Relaxed structures from a DFT study of a single Ir adatom on Ir(111) with Sn in a quarter of its top layer

They can include metastable forms and reference structures, such as a clean host or a free molecule. Learned potentials proposed many of the starting structures, and made any amorphous part.

A clean slab (Ir60Sn4), relaxed in r2SCAN+rVV10 with the first 32 atoms held:
64
Lattice="10.8442 0 0 5.4221 9.3913 0 0 0 22.1" pbc="T T F"
Ir 1.355 0.783 2
Ir 4.067 0.783 2
Ir 6.778 0.783 2
Ir 9.489 0.783 2
Ir 2.711 3.13 2
Ir 5.422 3.13 2
Ir 8.133 3.13 2
Ir 10.844 3.13 2
Ir 4.067 5.478 2
Ir 6.778 5.478 2
Ir 9.489 5.478 2
Ir 12.2 5.478 2
Ir 5.422 7.826 2
Ir 8.133 7.826 2
Ir 10.844 7.826 2
Ir 13.555 7.826 2
Ir 2.711 1.565 4.214
Ir 5.422 1.565 4.214
Ir 8.133 1.565 4.214
Ir 10.844 1.565 4.214
Ir 4.067 3.913 4.214
Ir 6.778 3.913 4.214
Ir 9.489 3.913 4.214
Ir 12.2 3.913 4.214
Ir 5.422 6.261 4.214
Ir 8.133 6.261 4.214
Ir 10.844 6.261 4.214
Ir 13.555 6.261 4.214
Ir 6.778 8.609 4.214
Ir 9.489 8.609 4.214
Ir 12.2 8.609 4.214
Ir 14.911 8.609 4.214
Ir 0.001 0.001 6.396
Ir 2.71 0.001 6.396
Ir 5.423 0.001 6.396
Ir 8.132 0.001 6.396
Ir 1.355 2.347 6.396
Ir 4.067 2.348 6.418
Ir 6.778 2.347 6.396
Ir 9.489 2.348 6.418
Ir 2.712 4.696 6.396
Ir 5.421 4.696 6.396
Ir 8.134 4.696 6.396
Ir 10.843 4.696 6.396
Ir 4.067 7.042 6.396
Ir 6.778 7.043 6.418
Ir 9.489 7.042 6.396
Ir 12.2 7.043 6.418
Ir 4.067 0.793 8.558
Ir 9.489 0.793 8.558
Ir 2.72 3.125 8.558
Ir 5.413 3.125 8.558
Ir 8.142 3.125 8.558
Ir 10.835 3.125 8.558
Ir 6.778 5.489 8.558
Ir 12.2 5.489 8.558
Ir 5.431 7.821 8.558
Ir 8.124 7.821 8.558
Ir 10.853 7.821 8.558
Ir 13.546 7.821 8.558
Sn 1.355 0.783 9.114
Sn 6.778 0.783 9.114
Sn 4.067 5.478 9.114
Sn 9.489 5.478 9.114

A clean slab (Ir60Sn4), relaxed in PBEsol with the first 32 atoms held:
64
Lattice="10.834 0 0 5.417 9.3825 0 0 0 22.0792" pbc="T T F"
Ir 1.354 0.782 1.998
Ir 4.063 0.782 1.998
Ir 6.771 0.782 1.998
Ir 9.48 0.782 1.998
Ir 2.708 3.127 1.998
Ir 5.417 3.127 1.998
Ir 8.126 3.127 1.998
Ir 10.834 3.127 1.998
Ir 4.063 5.473 1.998
Ir 6.771 5.473 1.998
Ir 9.48 5.473 1.998
Ir 12.188 5.473 1.998
Ir 5.417 7.819 1.998
Ir 8.126 7.819 1.998
Ir 10.834 7.819 1.998
Ir 13.543 7.819 1.998
Ir 2.708 1.564 4.21
Ir 5.417 1.564 4.21
Ir 8.126 1.564 4.21
Ir 10.834 1.564 4.21
Ir 4.063 3.909 4.21
Ir 6.771 3.909 4.21
Ir 9.48 3.909 4.21
Ir 12.188 3.909 4.21
Ir 5.417 6.255 4.21
Ir 8.126 6.255 4.21
Ir 10.834 6.255 4.21
Ir 13.543 6.255 4.21
Ir 6.771 8.601 4.21
Ir 9.48 8.601 4.21
Ir 12.188 8.601 4.21
Ir 14.897 8.601 4.21
Ir 0.001 0.001 6.389
Ir 2.707 0.001 6.389
Ir 5.418 0.001 6.389
Ir 8.124 0.001 6.389
Ir 1.354 2.344 6.389
Ir 4.063 2.346 6.413
Ir 6.771 2.344 6.389
Ir 9.48 2.346 6.413
Ir 2.71 4.692 6.389
Ir 5.416 4.692 6.389
Ir 8.127 4.692 6.389
Ir 10.833 4.692 6.389
Ir 4.063 7.035 6.389
Ir 6.771 7.037 6.413
Ir 9.48 7.035 6.389
Ir 12.188 7.037 6.413
Ir 4.063 0.792 8.548
Ir 9.48 0.792 8.548
Ir 2.717 3.123 8.548
Ir 5.409 3.123 8.548
Ir 8.134 3.123 8.548
Ir 10.825 3.123 8.548
Ir 6.771 5.483 8.548
Ir 12.188 5.483 8.548
Ir 5.426 7.814 8.548
Ir 8.117 7.814 8.548
Ir 10.842 7.814 8.548
Ir 13.534 7.814 8.548
Sn 1.354 0.782 9.108
Sn 6.771 0.782 9.108
Sn 4.063 5.473 9.108
Sn 9.48 5.473 9.108

A clean slab (Ir60Sn4), relaxed in RPBE with the first 32 atoms held:
64
Lattice="10.9924 0 0 5.4962 9.5197 0 0 0 22.4021" pbc="T T F"
Ir 1.374 0.793 2.027
Ir 4.122 0.793 2.027
Ir 6.87 0.793 2.027
Ir 9.618 0.793 2.027
Ir 2.748 3.173 2.027
Ir 5.496 3.173 2.027
Ir 8.244 3.173 2.027
Ir 10.992 3.173 2.027
Ir 4.122 5.553 2.027
Ir 6.87 5.553 2.027
Ir 9.618 5.553 2.027
Ir 12.366 5.553 2.027
Ir 5.496 7.933 2.027
Ir 8.244 7.933 2.027
Ir 10.992 7.933 2.027
Ir 13.741 7.933 2.027
Ir 2.748 1.587 4.271
Ir 5.496 1.587 4.271
Ir 8.244 1.587 4.271
Ir 10.992 1.587 4.271
Ir 4.122 3.967 4.271
Ir 6.87 3.967 4.271
Ir 9.618 3.967 4.271
Ir 12.367 3.967 4.271
Ir 5.496 6.346 4.271
Ir 8.244 6.346 4.271
Ir 10.992 6.346 4.271
Ir 13.741 6.346 4.271
Ir 6.87 8.726 4.271
Ir 9.618 8.726 4.271
Ir 12.366 8.726 4.271
Ir 15.115 8.726 4.271
Ir 0.001 0.001 6.479
Ir 2.747 0.001 6.479
Ir 5.498 0.001 6.479
Ir 8.243 0.001 6.479
Ir 1.374 2.378 6.479
Ir 4.122 2.38 6.505
Ir 6.87 2.378 6.479
Ir 9.618 2.38 6.505
Ir 2.749 4.761 6.479
Ir 5.495 4.761 6.479
Ir 8.246 4.761 6.479
Ir 10.991 4.761 6.479
Ir 4.122 7.138 6.479
Ir 6.87 7.14 6.505
Ir 9.618 7.138 6.479
Ir 12.367 7.14 6.505
Ir 4.122 0.803 8.671
Ir 9.618 0.803 8.671
Ir 2.756 3.168 8.671
Ir 5.488 3.168 8.671
Ir 8.252 3.168 8.671
Ir 10.984 3.168 8.671
Ir 6.87 5.563 8.671
Ir 12.366 5.563 8.671
Ir 5.504 7.928 8.671
Ir 8.236 7.928 8.671
Ir 11.001 7.928 8.671
Ir 13.732 7.928 8.671
Sn 1.374 0.793 9.282
Sn 6.87 0.793 9.282
Sn 4.122 5.553 9.282
Sn 9.618 5.553 9.282
